Relaxed crystal structures

Ta5B12 (R-3m), relaxed in r2SCAN:
{"group": "R-3m", "cell": {"a": 5.291, "c": 19.729}, "sites": [["Ta", "6c", 0, 0, 0.3331], ["Ta", "3b", 0, 0, 0.5], ["Ta", "6c", 0, 0, 0.1662], ["B", "36i", 0.3291, -0.0005, 0.082]]}

Ta3B8 (P6/mmm), relaxed in r2SCAN:
{"group": "P6/mmm", "cell": {"a": 6.095, "c": 3.274}, "sites": [["Ta", "3f", 0.5, 0, 0], ["B", "2d", "1/3", "2/3", 0.5], ["B", "6m", 0.1637, 0.3274, 0.5]]}

Ta3B2 (Cmmm), relaxed in r2SCAN:
{"group": "Cmmm", "cell": {"a": 3.176, "b": 12.158, "c": 3.283}, "sites": [["Ta", "2a", 0, 0, 0], ["Ta", "4j", 0, 0.3568, 0.5], ["B", "4i", 0, 0.2077, 0]]}
